Relaxed surfaces of La3Ti2Ge4N11 (P42bc)

Miller indices refer to the conventional cell with roughly a = 10.6 Å, c = 10.3 Å. A slab's termination, or an adsorbate's site, needn't be the most stable one. Unless it was free, the lattice is the bulk crystal's, which may come from another functional.

A (101) slab (32 Ge, 24 La, 88 N and 16 Ti atoms), relaxed in r2SCAN with the first 70 atoms held:
160
Lattice="10.6299 0 0 0 14.8251 0 0 0 30.4233" pbc="T T F"
Ge 8.347 1.009 12.217
Ti 7.578 8.408 12.198
N 9.772 5.6 12.376
N 6.079 12.954 12.351
N 1.945 1.365 12.743
Ge 4.062 4.306 12.722
Ge 1.224 11.739 12.702
N 3.482 8.813 12.782
Ti 0.785 14.761 13.228
N 6.856 1.068 13.34
La 0 3.181 13.32
Ge 4.526 7.35 13.259
N 9.101 8.472 13.348
La 5.315 10.593 13.32
N 9.728 0.733 13.431
N 2.923 11.912 13.446
N 2.368 4.391 13.469
N 6.214 8.028 13.472
N 5.315 3.652 13.805
Ge 9.841 6.813 13.781
N 0 11.065 13.805
Ti 6.1 14.195 13.778
Ge 6.568 2.551 14.428
Ge 9.406 9.943 14.448
N 8.262 3.296 14.534
N 0.899 7.007 14.465
N 7.707 10.682 14.642
N 4.413 14.375 14.581
La 3.363 1.819 14.704
La 1.941 9.224 14.711
Ti 2.263 5.722 14.808
Ge 3.032 13.154 14.823
N 3.786 6.871 14.905
N 1.541 14.274 14.913
N 8.797 6.295 15.23
N 7.26 13.669 15.194
La 8.678 0.791 15.702
N 0.858 2.169 15.711
La 7.256 8.211 15.695
N 4.551 9.558 15.652
Ti 8.367 4.597 15.903
Ge 7.598 12.023 15.922
N 6.173 1.789 16.081
N 9.866 9.143 16.056
Ge 1.253 0.495 16.427
Ge 4.091 7.928 16.406
N 3.37 12.379 16.447
N 1.833 5.002 16.487
Ti 4.53 10.95 16.933
Ge 0.789 3.539 16.964
La 0 6.783 17.025
N 9.089 12.082 17.044
La 5.315 14.195 17.025
N 6.844 4.661 17.053
N 6.217 11.747 17.136
N 2.947 0.58 17.174
N 9.731 4.217 17.177
N 2.392 8.102 17.15
Ge 6.104 3.002 17.486
N 5.315 7.254 17.51
Ti 9.845 10.384 17.483
N 0 14.666 17.51
Ge 9.377 13.565 18.132
N 4.416 3.196 18.169
Ge 6.539 6.132 18.153
N 7.683 14.31 18.239
N 8.238 6.871 18.347
N 0.902 10.564 18.286
La 3.374 5.413 18.416
La 1.951 12.833 18.408
N 8.625 13.735 7.852
La 7.42 0.811 8.321
N 4.988 2.208 8.349
N 7.121 10.171 8.411
Ge 7.638 4.356 8.506
N 0.566 9.643 8.472
Ti 8.166 12.087 8.466
N 9.462 1.709 8.849
N 1.687 12.695 8.97
N 3.661 5.265 9.066
La 8.885 9.056 9.232
Ge 4.14 0.971 9.251
Ge 1.314 8.276 9.282
La 10.595 14.335 9.265
Ge 0.792 11.215 9.436
Ti 4.65 3.764 9.453
N 9.078 4.771 9.608
La 5.123 6.869 9.656
N 9.603 11.584 9.677
N 5.149 14.415 9.721
N 6.288 4.67 9.769
N 2.478 0.737 9.895
N 0.212 7.029 9.861
N 2.954 8.056 9.912
N 6.987 12.386 9.867
Ge 6.272 10.695 9.974
Ti 9.786 3.021 10.065
La 2.033 5.449 10.739
Ge 9.43 6.236 10.651
N 7.848 7.214 10.732
N 4.585 10.661 10.676
La 3.2 13.012 10.662
Ge 6.454 13.826 10.788
N 0.868 3.255 10.866
N 8.136 14.594 10.911
Ge 2.272 2.114 11.109
Ti 3.129 9.547 11.084
N 1.58 10.704 11.147
N 3.792 3.26 11.169
N 7.317 10.065 11.445
N 8.672 2.704 11.613
La 8.725 12.151 11.883
La 7.299 4.604 12.003
N 4.519 5.978 12.025
N 0.643 13.347 11.97
Ti 3.043 1.91 18.472
Ge 2.288 9.348 18.515
N 1.551 3.063 18.633
N 3.752 10.503 18.681
N 8.628 9.822 18.859
N 7.154 2.502 18.97
La 8.779 4.312 19.343
La 7.239 11.878 19.339
N 0.996 5.722 19.477
N 4.52 13.063 19.553
Ti 7.539 0.776 19.666
N 5.871 5.387 19.708
Ge 8.376 8.157 19.67
N 9.897 12.828 19.769
N 2.098 8.507 20.145
N 3.363 1.114 20.161
Ge 1.206 4.042 20.188
Ge 4.023 11.433 20.28
N 6.057 0.533 20.722
La 5.322 2.948 20.663
Ti 0.883 7.141 20.73
N 9.872 8.011 20.708
La 10.446 10.374 20.692
Ge 4.468 14.506 20.703
N 9.092 0.804 20.905
N 10.402 3.362 20.973
N 6.848 8.039 20.958
Ge 9.98 14.109 21.032
N 2.357 11.686 21.097
N 2.831 3.91 21.215
Ti 6.343 6.097 21.337
N 5.129 10.441 21.372
N 8.17 10.886 21.526
Ge 6.825 9.796 21.561
La 3.819 8.41 21.677
N 7.315 4.438 21.824
La 1.904 1.381 21.889
N 7.579 3.232 21.859
Ge 3.057 5.456 22.149
Ge 9.428 2.325 22.164
N 0.721 14.068 22.167
N 4.722 6.128 22.275
N 1.911 6.787 22.335
N 3.485 14.214 22.275
Ti 2.22 12.955 22.417

A (110) slab (32 Ge, 24 La, 88 N and 16 Ti atoms), relaxed in r2SCAN with the first 64 atoms held:
160
Lattice="10.3339 0 0 0 15.0329 0 0 0 30.6729" pbc="T T F"
N 1.006 8.601 13.038
N 6.173 13.948 13.038
N 6.114 8.651 13.122
N 0.947 13.899 13.122
Ge 2.859 8.573 13.165
Ti 8.003 8.562 13.181
Ti 2.836 13.988 13.181
Ge 8.026 13.976 13.165
N 3.484 0.74 13.325
Ge 5.519 3.738 13.329
Ge 0.352 3.779 13.329
N 8.651 6.777 13.325
N 8.704 0.658 13.403
N 3.537 6.858 13.403
N 3.705 3.749 13.749
N 8.872 3.767 13.749
N 6.114 2.214 14.202
N 0.947 5.302 14.202
Ge 2.859 2.172 14.28
Ti 8.003 2.155 14.291
N 1.006 2.298 14.252
N 6.173 5.218 14.252
Ge 8.026 5.345 14.28
Ti 2.836 5.361 14.291
La 0.039 11.282 14.331
La 5.206 11.267 14.331
N 3.484 9.528 14.597
N 8.651 13.021 14.597
N 8.704 9.45 14.678
N 3.537 13.099 14.678
La 5.164 0 15.336
La 10.331 0 15.336
La 5.164 7.516 15.336
La 10.331 7.516 15.336
N 3.537 1.934 15.994
N 8.704 5.583 15.994
N 8.651 2.011 16.076
N 3.484 5.505 16.076
La 0.039 3.751 16.342
La 5.206 3.766 16.342
Ti 2.836 9.672 16.382
Ge 8.026 9.688 16.393
N 6.173 9.815 16.421
N 1.006 12.734 16.421
Ge 2.859 12.861 16.393
Ti 8.003 12.878 16.382
N 0.947 9.731 16.471
N 6.114 12.819 16.471
N 3.705 11.283 16.924
N 8.872 11.266 16.924
N 3.537 8.174 17.27
N 8.651 8.256 17.348
Ge 0.352 11.254 17.344
Ge 5.519 11.295 17.344
N 3.484 14.293 17.348
N 8.704 14.375 17.27
Ti 2.836 1.045 17.492
Ge 8.026 1.057 17.508
Ge 2.859 6.46 17.508
Ti 8.003 6.471 17.492
N 0.947 1.134 17.551
N 6.173 1.085 17.635
N 1.006 6.432 17.635
N 6.114 6.382 17.551
La 5.486 7.738 8.194
La 5.389 14.821 8.197
N 7.847 9.296 8.426
N 4.006 13.121 8.525
N 4.11 9.453 8.556
La 9.597 10.705 8.615
N 8.037 12.385 8.612
Ti 8.071 5.35 8.942
La 5.78 11.317 8.935
Ti 2.717 2.092 8.986
N 6.239 5.32 9.001
N 6.108 2.158 9.105
N 0.921 5.267 9.066
N 3.638 3.797 9.172
Ge 7.891 2.094 9.287
N 8.826 3.633 9.339
Ge 2.669 5.363 9.262
N 8.679 0.574 9.533
N 1.037 2.107 9.529
N 3.553 0.613 9.628
N 3.55 6.849 9.619
Ge 5.447 3.799 9.689
Ti 2.91 8.761 9.797
Ge 0.297 3.737 9.857
N 1.024 9.116 9.866
Ge 2.94 13.796 9.863
Ti 8.117 13.777 9.86
N 8.62 6.691 9.953
Ge 7.979 8.421 10.043
N 1.114 13.783 10.113
N 6.255 13.99 10.207
N 6.167 8.316 10.4
La 0.081 0.78 11.447
N 5.654 3.79 11.511
N 8.907 9.138 11.501
Ge 0.426 9.584 11.532
N 5.876 11.236 11.452
N 0.547 4.115 11.595
La 0.131 6.55 11.6
N 3.645 9.101 11.562
Ge 5.441 9.487 11.63
Ge 0.443 12.92 11.584
Ge 5.516 13.008 11.591
N 3.743 13.484 11.557
N 8.952 13.471 11.559
La 5.227 1.006 11.685
La 5.273 6.444 11.713
N 0.698 11.251 12.067
N 5.865 3.735 18.606
Ge 0.274 1.97 19.043
La 0.06 8.522 18.988
La 0.106 13.96 18.96
N 8.812 1.584 19.111
Ge 5.593 2.067 19.141
Ge 5.61 5.404 19.089
Ge 0.349 5.491 19.082
N 3.785 5.955 19.114
N 8.91 5.968 19.115
N 5.714 11.631 19.077
La 5.298 14.066 19.072
N 3.74 1.621 19.172
N 0.709 3.72 19.221
La 5.248 8.297 19.225
N 0.487 11.307 19.161
N 1 0.799 20.273
N 1.088 6.474 20.466
Ge 2.812 0.905 20.63
N 6.281 6.267 20.56
N 3.453 14.208 20.72
N 6.191 1.6 20.807
Ti 2.95 6.26 20.813
Ge 8.107 6.279 20.81
Ge 5.464 11.253 20.816
Ti 8.077 1.244 20.876
N 8.72 8.13 21.045
Ge 0.28 11.315 20.984
N 3.512 8.091 21.14
N 6.204 9.623 21.144
N 8.716 14.366 21.054
N 3.659 11.149 21.334
Ge 2.724 9.61 21.385
Ge 7.836 12.879 21.411
N 8.804 11.314 21.501
N 0.941 9.674 21.568
N 6.088 12.784 21.607
La 0.613 3.801 21.738
Ti 7.884 9.608 21.687
N 1.072 12.837 21.672
Ti 2.905 12.866 21.731
N 9.277 1.937 22.117
La 4.43 3.189 22.058
N 2.87 4.868 22.061
N 9.173 5.604 22.148
N 2.68 1.78 22.247
La 0.319 0.222 22.479
La 0.222 7.304 22.476

A (101) slab (32 Ge, 24 La, 88 N and 16 Ti atoms), relaxed in r2SCAN with the first 62 atoms held:
160
Lattice="10.6299 0 0 0 14.8251 0 0 0 30.1788" pbc="T T F"
Ti 7.578 1.205 12.234
Ge 8.347 8.631 12.253
N 6.079 5.75 12.387
N 9.772 13.222 12.412
Ge 1.224 4.536 12.737
N 3.482 1.609 12.818
N 1.945 8.987 12.778
Ge 4.062 11.928 12.758
Ge 4.526 0.147 13.295
Ti 0.785 7.557 13.264
N 9.101 1.268 13.384
La 5.315 3.39 13.356
N 6.856 8.69 13.376
La 0 10.803 13.356
N 6.214 0.824 13.508
N 2.923 4.709 13.482
N 9.728 8.355 13.467
N 2.368 12.013 13.505
N 0 3.862 13.841
Ti 6.1 6.991 13.814
N 5.315 11.274 13.841
Ge 9.841 14.435 13.817
Ge 9.406 2.74 14.484
Ge 6.568 10.173 14.464
N 0.899 14.628 14.5
N 4.413 7.172 14.617
N 8.262 10.918 14.57
La 1.941 2.021 14.747
N 7.707 3.478 14.678
La 3.363 9.441 14.74
Ti 2.263 13.344 14.844
Ge 3.032 5.951 14.858
N 1.541 7.071 14.949
N 3.786 14.492 14.941
N 7.26 6.466 15.23
N 8.797 13.917 15.265
La 7.256 1.008 15.731
N 4.551 2.355 15.688
La 8.678 8.413 15.738
N 0.858 9.791 15.747
Ti 8.367 12.219 15.938
Ge 7.598 4.82 15.958
N 9.866 1.939 16.092
N 6.173 9.411 16.117
Ge 4.091 0.725 16.442
N 3.37 5.176 16.483
Ge 1.253 8.117 16.463
N 1.833 12.623 16.523
Ti 4.53 3.746 16.969
Ge 0.789 11.161 16.999
N 9.089 4.879 17.08
La 5.315 6.992 17.061
N 6.844 12.283 17.089
La 0 14.404 17.061
N 2.392 0.898 17.186
N 6.217 4.544 17.172
N 2.947 8.202 17.21
N 9.731 11.839 17.212
N 5.315 0.051 17.546
Ti 9.845 3.181 17.519
N 0 7.463 17.546
Ge 6.104 10.624 17.522
N 7.125 14.195 7.795
N 8.617 6.422 7.904
La 8.619 1.141 8.396
La 7.443 8.349 8.371
N 5.036 9.774 8.409
N 0.327 2.436 8.58
N 7.193 2.833 8.582
Ti 8.264 4.767 8.606
Ge 7.533 12.812 8.763
N 9.462 9.259 8.905
N 1.699 5.414 8.989
N 3.627 12.818 9.017
La 10.605 7.086 9.338
Ge 4.167 8.541 9.297
Ge 1.176 1.12 9.38
La 5.073 14.524 9.38
Ge 0.724 3.986 9.519
Ti 4.632 11.345 9.477
N 5.164 7.129 9.716
N 9.012 12.407 9.715
N 0.199 14.518 9.725
N 2.861 0.869 9.897
N 9.682 4.656 9.864
N 7.015 5.11 9.93
N 6.227 12.248 9.869
N 2.509 8.329 9.95
Ge 6.333 3.409 10.108
Ti 9.735 10.626 10.078
N 4.581 3.418 10.668
La 3.231 5.742 10.676
La 2.066 13.066 10.704
Ge 9.468 13.917 10.725
N 7.882 0.044 10.752
Ge 6.467 6.576 10.809
N 8.121 7.389 10.949
N 0.829 10.851 10.878
Ti 3.127 2.317 11.103
Ge 2.253 9.728 11.131
N 1.588 3.485 11.196
N 3.76 10.888 11.198
N 7.187 2.92 11.705
N 8.665 10.326 11.658
La 8.715 4.941 11.983
N 0.686 6.152 12.019
La 7.286 12.257 12.044
N 4.501 13.596 12.067
Ge 9.4 6.36 18.128
Ge 6.524 13.768 18.166
N 4.44 10.799 18.305
La 2.022 5.544 18.402
N 7.701 7.058 18.37
La 3.304 12.99 18.364
N 8.239 14.454 18.397
N 0.866 3.303 18.454
Ge 2.282 2.095 18.6
Ti 3.056 9.487 18.576
N 3.69 3.325 18.692
N 1.553 10.67 18.685
N 8.604 2.621 18.865
N 7.186 10.083 18.935
La 8.702 12.073 19.316
La 7.237 4.699 19.369
N 4.536 5.792 19.643
Ge 8.422 0.963 19.655
Ti 7.551 8.38 19.7
N 0.722 13.166 19.655
N 9.96 5.672 19.802
N 6.061 13.032 19.833
N 2.113 1.201 20.21
Ge 4.02 4.144 20.338
N 3.409 8.715 20.274
Ge 1.275 11.54 20.316
N 9.882 0.834 20.74
La 5.489 10.568 20.68
La 10.425 3.21 20.756
Ge 4.503 7.247 20.791
N 6.081 8.138 20.758
Ti 0.822 14.694 20.784
N 6.993 0.827 20.958
Ge 10.158 6.978 21.018
N 9.059 8.385 21.01
N 3.018 11.706 21.104
N 2.394 4.25 21.261
N 5.054 3.007 21.357
Ti 6.297 13.957 21.379
N 8.088 3.688 21.537
N 0.39 10.468 21.521
Ge 6.777 2.563 21.558
N 7.905 11.194 21.595
Ge 9.266 10.094 21.673
Ge 3.113 13.245 22.044
La 3.299 1.547 22.152
N 0.844 6.947 22.188
La 2.221 8.961 22.225
N 4.696 14.072 22.308
N 3.628 6.868 22.392
N 1.793 14.364 22.432
Ti 2.273 5.673 22.465

A (111) slab (32 Ge, 24 La, 88 N and 16 Ti atoms), relaxed in r2SCAN with the first 61 atoms held:
160
Lattice="14.8251 0 0 7.2033 12.9575 0 0 0 28.1171" pbc="T T F"
N 13.927 2.138 11.812
N 9.649 3.342 11.794
N 12.47 4.766 11.817
N 11.464 0.267 11.891
Ge 4.652 7.121 11.966
N 6.623 2.58 12.149
N 16.428 10.922 12.115
Ge 14.1 3.958 12.173
N 4.144 0.595 12.515
N 13.557 9.816 12.529
La 9.195 1.057 12.592
N 8.659 12.498 12.691
N 11.347 7.933 12.793
Ge 12.685 1.261 12.879
Ti 11.079 4.016 12.856
N 8.359 7.251 12.99
N 18.732 8.45 13.022
N 6.47 10.283 12.955
N 5.414 5.851 13.097
Ti 5.292 1.9 13.307
Ge 15.216 10.176 13.307
La 1.79 2.22 13.411
La 7.833 4.608 13.38
La 13.817 6.96 13.399
La 18.847 11.086 13.38
Ge 12.086 9.438 13.606
Ge 10.289 12.444 13.572
N 11.565 2.432 13.806
N 4.008 3.216 13.805
N 14.774 4.33 13.778
Ge 10.005 7.111 13.781
N 10.963 10.809 13.778
Ti 7.268 11.783 13.753
N 15.733 8.491 13.899
N 13.46 0.055 14.019
N 10.281 5.284 13.987
Ge 4.201 4.991 14.209
Ti 17.431 7.753 14.205
La 6.412 8.123 14.219
N 17.368 5.846 14.277
N 15.022 11.17 14.833
N 6.013 1.293 14.93
N 8.845 2.536 14.851
N 17.637 12.943 14.856
Ge 15.896 4.967 15.005
N 2.913 0.455 15.154
Ge 10.519 1.804 15.212
N 12.886 8.895 15.188
N 9.946 7.693 15.554
N 7.754 11.439 15.568
La 12.804 11.883 15.631
N 7.718 5.856 15.73
N 19.859 10.423 15.833
Ge 7.475 1.877 15.918
Ti 16.306 12.092 15.895
N 4.719 5.019 15.995
N 17.811 8.143 16.03
N 16.697 3.67 16.061
N 15.158 6.249 16.136
Ti 11.645 8.062 16.346
Ge 8.874 12.715 16.346
N 2.185 0.833 7.801
N 9.463 10.53 7.909
N 1.641 1.756 8.133
Ti 10.495 11.921 8.259
N 13.185 5.391 8.896
Ge 8.459 9.504 8.989
Ge 12.839 10.779 8.991
N 16.097 7.016 9.246
N 3.097 4.297 9.288
N 10.405 4.533 9.344
N 13.002 0.501 9.376
N 7.522 3.008 9.431
La 12.296 3.254 9.515
N 17.252 11.608 9.486
Ge 17.471 6.003 9.618
N 14.53 10.426 9.669
N 5.053 1.716 9.807
Ti 16.468 3.334 9.814
Ge 14.587 6.076 9.792
N 9.119 8.108 9.891
La 11.453 6.565 10.002
N 11.95 9.46 9.975
N 10.277 12.268 9.995
Ge 8.897 3.991 10.182
La 5.581 4.245 10.238
N 7.584 10.535 10.179
Ti 18.896 12.373 10.162
N 4.019 6.86 10.316
La 17.493 9.312 10.266
La 0.148 0.177 10.407
Ge 6.801 1.648 10.419
Ge 15.717 11.696 10.439
Ge 3.74 0.925 10.734
N 15.233 4.453 10.708
Ti 13.613 9.123 10.78
N 19.449 10.586 10.767
N 2.147 1.913 10.864
N 7.739 5.356 10.9
N 7.685 0.204 10.985
N 13.923 7.287 11.044
Ti 7.9 7.157 11.133
Ge 6.201 9.827 11.188
N 6.219 7.99 11.392
La 10.004 10.137 11.394
La 10.195 4.753 16.296
La 12.936 0.127 16.36
La 4.256 2.46 16.352
La 15.224 8.997 16.383
Ge 8.502 7.318 16.606
Ge 6.681 10.363 16.698
N 7.857 0.255 16.79
Ge 18.491 9.652 16.785
N 15.26 1.04 16.899
N 11.158 2.191 16.853
Ti 6.408 5.048 16.869
N 12.131 6.299 16.856
N 7.231 8.621 16.971
N 6.837 3.154 17.136
N 17.065 10.809 17.079
Ti 15.41 2.901 17.204
Ge 13.818 5.666 17.228
La 17.744 5.855 17.218
N 13.755 3.833 17.304
N 13.796 10.824 17.927
N 9.579 12.091 17.905
N 11.455 8.917 17.981
N 5.216 0.579 18.075
Ge 12.214 2.913 18.105
N 6.485 11.297 18.307
Ge 14.07 12.626 18.315
N 8.965 7.089 18.388
N 6.081 5.991 18.505
N 19.071 9.093 18.493
La 9.414 9.867 18.68
N 4.218 3.723 18.899
Ge 7.077 7.569 18.881
N 15.993 3.141 19.043
N 14.18 6.241 19.022
N 13.294 1.807 19.117
N 11.656 4.352 19.119
Ge 12.555 10.001 19.055
Ti 10.976 12.728 19.071
La 0.32 0.444 19.293
La 11.475 6.657 19.257
La 6.553 2.387 19.378
Ge 17.811 8.144 19.401
N 16.171 8.876 19.445
Ge 2.857 2.728 19.499
Ti 20.127 10.327 19.508
La 16.76 11.436 19.464
N 7.749 0.354 19.72
N 18.044 6.432 19.681
N 11.239 11.032 19.824
Ge 4.847 5.377 19.947
La 13.972 3.938 20.007
Ti 14.721 7.746 19.995
N 2.843 1.073 20.131
N 13.219 8.661 20.157
N 18.952 11.345 20.283

A (100) slab (16 Ge, 12 La, 44 N and 8 Ti atoms), relaxed in r2SCAN with the first 28 atoms held:
80
Lattice="10.3339 0 0 0 10.6299 0 0 0 26.4083" pbc="T T F"
N 6.173 4.457 11.645
N 0.947 4.551 11.669
Ti 2.836 4.53 11.774
Ge 8.026 4.526 11.754
La 0.039 1.941 12.086
La 5.206 1.951 12.096
N 8.651 6.214 12.092
N 3.537 6.217 12.204
N 3.705 9.089 12.508
N 8.872 9.101 12.496
Ge 0.352 9.406 12.784
Ge 5.519 9.377 12.813
N 3.484 3.37 13.138
N 8.704 3.482 13.135
Ge 2.859 7.598 13.248
N 1.006 7.707 13.179
Ti 8.003 7.578 13.252
N 6.114 7.683 13.273
N 0.673 0 14.037
N 5.84 0 14.037
La 5.164 5.315 14.037
La 10.331 5.315 14.037
N 6.114 2.947 14.801
Ge 2.859 3.032 14.826
Ti 8.003 3.052 14.822
N 1.006 2.923 14.895
N 8.704 7.148 14.939
N 3.484 7.26 14.936
N 8.213 1.168 8.105
La 9.975 0.01 8.746
N 5.786 5.581 9.022
N 0.598 5.707 9.015
La 5.505 10.62 8.976
Ti 7.922 2.222 9.537
N 3.862 8.925 9.508
N 0.947 2.389 9.6
N 8.577 8.917 9.577
N 6.014 2.272 9.721
Ge 2.7 2.314 9.859
Ge 5.525 4.058 9.882
Ge 0.308 4.193 9.909
N 3.664 3.788 10.205
N 8.858 3.808 10.23
N 3.587 0.896 10.431
La 5.192 7.204 10.532
La 10.131 7.327 10.492
Ti 2.904 9.764 10.84
N 8.657 0.993 10.852
N 0.973 9.798 11.046
Ge 8.053 9.897 11.031
N 6.196 9.945 11.197
Ge 5.466 1.302 15.198
Ge 0.348 1.212 15.288
N 8.834 1.437 15.524
N 3.698 1.569 15.668
N 3.432 4.418 15.916
La 0.194 8.541 15.946
La 5.15 8.915 15.894
N 8.695 4.394 15.965
Ge 8.083 6.053 16.322
Ti 2.899 6.156 16.333
N 1.061 6.111 16.464
Ge 7.865 0.424 16.602
N 6.196 6.021 16.617
N 6.124 0.73 16.848
N 0.999 0.928 16.96
N 8.637 9.602 17.213
Ti 2.803 0.858 17.289
La 4.925 3.283 17.383
La 0.963 3.443 17.371
N 3.508 9.667 17.585
N 8.91 6.864 17.804
N 3.759 6.803 18.066
Ge 5.586 6.863 18.088
N 2.997 2.467 18.23
Ge 0.374 6.313 18.329
Ge 2.683 8.336 18.356
N 0.929 8.134 18.551
Ti 8.324 8.409 18.582
N 6.497 8.198 18.77
